Relaxed structures from a DFT study of Co at the Σ7 (0001) twist grain boundary in hcp Ru

They can include metastable forms and reference structures, such as a clean host or a free molecule. Learned potentials proposed many of the starting structures, and made any amorphous part.

A bicrystal and its third vector (CoRu251, net moment 1.7 μB), relaxed in r2SCAN:
252
Lattice="12.3917 0 -0.0161 -6.1959 10.7316 0.0105 -0.0335 0.0058 25.8216" pbc="T T T"
Ru 8.255 0.005 1.084
Ru 5.585 0.53 1.142
Ru 2.936 1.006 1.143
Ru 10.039 2.05 1.14
Ru 2.061 3.581 1.095
Ru -0.611 4.109 1.148
Ru 9.132 4.583 1.138
Ru 8.255 7.16 1.095
Ru 0.357 1.552 1.186
Ru 7.343 2.491 1.175
Ru 4.662 3.126 1.185
Ru 6.552 5.13 1.186
Ru 3.844 5.627 1.153
Ru 1.144 6.066 1.181
Ru -1.537 6.705 1.198
Ru 5.586 7.685 1.153
Ru 2.937 8.161 1.154
Ru 0.356 8.707 1.186
Ru -2.353 9.206 1.155
Ru -5.048 9.645 1.202
Ru 4.662 10.28 1.185
Ru 1.477 0.498 3.243
Ru 11.212 1.045 3.236
Ru 8.555 1.531 3.242
Ru 5.871 2.048 3.244
Ru 7.673 4.076 3.238
Ru 2.359 5.108 3.248
Ru -1.18 8.2 3.25
Ru 4.122 0.005 3.287
Ru 3.226 2.555 3.253
Ru 0.582 3.083 3.25
Ru 10.317 3.583 3.28
Ru 5.016 4.622 3.253
Ru -0.326 5.626 3.258
Ru -2.969 6.131 3.267
Ru 6.779 6.659 3.254
Ru 4.122 7.159 3.297
Ru 1.476 7.652 3.25
Ru -3.836 8.685 3.269
Ru 5.871 9.203 3.254
Ru 3.226 9.709 3.253
Ru 0.583 10.236 3.255
Ru 8.253 0.004 5.35
Ru 5.596 0.512 5.366
Ru 2.946 1.027 5.366
Ru 0.294 1.538 5.387
Ru 10.019 2.051 5.36
Ru 7.364 2.554 5.379
Ru 4.707 3.078 5.389
Ru 2.057 3.582 5.364
Ru -0.6 4.089 5.374
Ru 9.141 4.605 5.367
Ru 6.49 5.116 5.389
Ru 3.824 5.629 5.375
Ru 1.167 6.129 5.386
Ru -1.488 6.656 5.404
Ru -4.14 7.158 5.375
Ru 5.597 7.666 5.375
Ru 2.945 8.182 5.376
Ru 0.293 8.692 5.393
Ru -2.372 9.206 5.376
Ru -5.028 9.708 5.405
Ru 4.708 10.231 5.387
Ru 4.122 0.002 7.545
Ru 1.471 0.51 7.517
Ru 11.206 1.032 7.511
Ru 8.551 1.535 7.528
Ru 5.885 2.049 7.515
Ru 3.232 2.561 7.539
Ru 0.58 3.075 7.535
Ru 7.668 4.087 7.514
Ru 5.009 4.611 7.528
Ru 2.355 5.113 7.537
Ru -0.314 5.626 7.532
Ru 6.779 6.651 7.54
Ru 1.47 7.664 7.52
Ru -1.187 8.186 7.526
Ru 5.885 9.204 7.528
Ru 3.232 9.714 7.539
Ru 0.581 10.228 7.541
Ru -2.076 3.582 7.552
Ru -2.962 6.138 7.552
Ru 4.121 7.161 7.556
Ru -3.842 8.688 7.559
Ru 8.251 0.006 9.607
Ru 5.595 0.505 9.648
Ru 2.954 1.033 9.649
Ru 10.018 2.056 9.646
Ru 2.052 3.583 9.618
Ru 1.151 6.115 9.646
Ru -4.138 7.157 9.635
Ru 0.307 1.542 9.658
Ru 7.36 2.542 9.651
Ru 4.701 3.09 9.659
Ru -0.596 4.095 9.655
Ru 9.152 4.613 9.65
Ru 6.501 5.114 9.662
Ru 3.817 5.635 9.661
Ru -1.482 6.656 9.687
Ru 5.598 7.656 9.661
Ru 2.95 8.186 9.659
Ru 0.308 8.687 9.663
Ru -2.377 9.206 9.667
Ru -5.034 9.7 9.681
Ru 4.698 10.241 9.662
Ru 1.512 0.479 11.714
Ru 11.234 1.096 11.713
Ru 8.548 1.548 11.744
Ru 5.825 2.037 11.713
Ru 7.715 4.034 11.715
Ru 5.013 4.677 11.728
Co -0.37 5.608 11.703
Ru 1.504 7.6 11.729
Ru -1.162 8.248 11.736
Ru 5.822 9.186 11.726
Ru 3.244 2.592 11.759
Ru 0.591 3.058 11.766
Ru 10.304 3.575 11.809
Ru 2.31 5.112 11.755
Ru -2.951 6.157 11.786
Ru 6.801 6.628 11.765
Ru 4.113 7.168 11.821
Ru -3.866 8.689 11.777
Ru 3.232 9.72 11.758
Ru 0.581 10.211 11.761
Ru -2.068 10.718 11.818
Ru 8.209 0.004 13.99
Ru 9.084 2.588 14.05
Ru 2.02 3.579 13.995
Ru 8.213 7.157 14.007
Ru 10.809 0.463 14.083
Ru 1.1 1.093 14.098
Ru 3.793 1.535 14.053
Ru 6.501 2.037 14.089
Ru -0.657 3.057 14.053
Ru 4.615 4.039 14.095
Ru 7.291 4.676 14.092
Ru -2.403 5.116 14.068
Ru 0.295 5.613 14.05
Ru 2.892 6.159 14.054
Ru 5.542 6.636 14.061
Ru -1.587 7.612 14.103
Ru 1.099 8.256 14.088
Ru 3.798 8.692 14.067
Ru 6.503 9.193 14.101
Ru -3.31 9.741 14.065
Ru -0.651 10.212 14.062
Ru 4.967 2.542 16.15
Ru 7.624 3.091 16.147
Ru 0.533 4.089 16.147
Ru 1.421 6.663 16.14
Ru 4.074 0.006 16.196
Ru 6.732 0.506 16.153
Ru 9.373 1.034 16.152
Ru -0.373 1.543 16.16
Ru 2.311 2.059 16.159
Ru 10.271 3.583 16.19
Ru 3.177 4.612 16.158
Ru 5.823 5.118 16.164
Ru 8.506 5.634 16.162
Ru -1.227 6.119 16.151
Ru 4.073 7.159 16.203
Ru 6.73 7.661 16.164
Ru -3.017 8.189 16.179
Ru -0.374 8.694 16.161
Ru 2.311 9.211 16.156
Ru 4.968 9.699 16.163
Ru -4.767 10.245 16.166
Ru 8.204 0.006 18.256
Ru 10.855 0.512 18.286
Ru 1.119 1.036 18.297
Ru 3.774 1.536 18.274
Ru 6.44 2.051 18.287
Ru 9.092 2.561 18.269
Ru -0.645 3.079 18.281
Ru 2.006 3.586 18.263
Ru 4.658 4.089 18.295
Ru 7.314 4.613 18.298
Ru -2.419 5.115 18.283
Ru 0.245 5.627 18.291
Ru 2.893 6.139 18.279
Ru 5.546 6.654 18.284
Ru 8.204 7.161 18.268
Ru -1.536 7.664 18.31
Ru 1.12 8.186 18.29
Ru 3.774 8.691 18.283
Ru 6.44 9.205 18.298
Ru -3.299 9.716 18.286
Ru -0.648 10.23 18.283
Ru 6.729 0.514 20.437
Ru 9.379 1.029 20.436
Ru -0.36 1.541 20.434
Ru 2.305 2.055 20.446
Ru 4.961 2.555 20.423
Ru 7.617 3.08 20.419
Ru 10.268 3.584 20.446
Ru 0.533 4.092 20.446
Ru 3.183 4.607 20.444
Ru 5.835 5.117 20.435
Ru 8.501 5.632 20.447
Ru -1.234 6.133 20.432
Ru 1.421 6.656 20.431
Ru 6.729 7.668 20.447
Ru -0.36 8.694 20.433
Ru 2.304 9.208 20.445
Ru 4.961 9.71 20.434
Ru -4.775 10.234 20.435
Ru 4.072 0.007 20.452
Ru 4.071 7.161 20.462
Ru -3.012 8.183 20.463
Ru 8.203 0.007 22.515
Ru 2.007 3.585 22.524
Ru 8.203 7.162 22.526
Ru 10.848 0.5 22.559
Ru 1.113 1.047 22.57
Ru 3.769 1.534 22.56
Ru 6.453 2.05 22.559
Ru 9.099 2.557 22.553
Ru -0.65 3.085 22.569
Ru 4.651 4.077 22.569
Ru 7.309 4.625 22.57
Ru -2.426 5.111 22.571
Ru 0.258 5.627 22.569
Ru 2.903 6.134 22.568
Ru 5.546 6.661 22.57
Ru -1.544 7.654 22.585
Ru 1.113 8.201 22.57
Ru 3.769 8.688 22.57
Ru 6.453 9.205 22.57
Ru -3.293 9.711 22.57
Ru -0.65 10.238 22.569
Ru -0.423 1.554 24.636
Ru 4.981 2.492 24.628
Ru 7.663 3.128 24.621
Ru 5.773 5.131 24.636
Ru -1.214 6.067 24.639
Ru 1.468 6.705 24.636
Ru -0.423 8.709 24.636
Ru 4.981 9.646 24.638
Ru -4.729 10.281 24.637
Ru 4.071 0.01 24.717
Ru 6.737 0.532 24.66
Ru 9.39 1.009 24.66
Ru 2.284 2.056 24.667
Ru 10.265 3.586 24.712
Ru 0.542 4.11 24.67
Ru 3.194 4.586 24.669
Ru 8.48 5.632 24.667
Ru 4.071 7.164 24.728
Ru 6.737 7.687 24.67
Ru -3.002 8.162 24.687
Ru 2.283 9.21 24.668
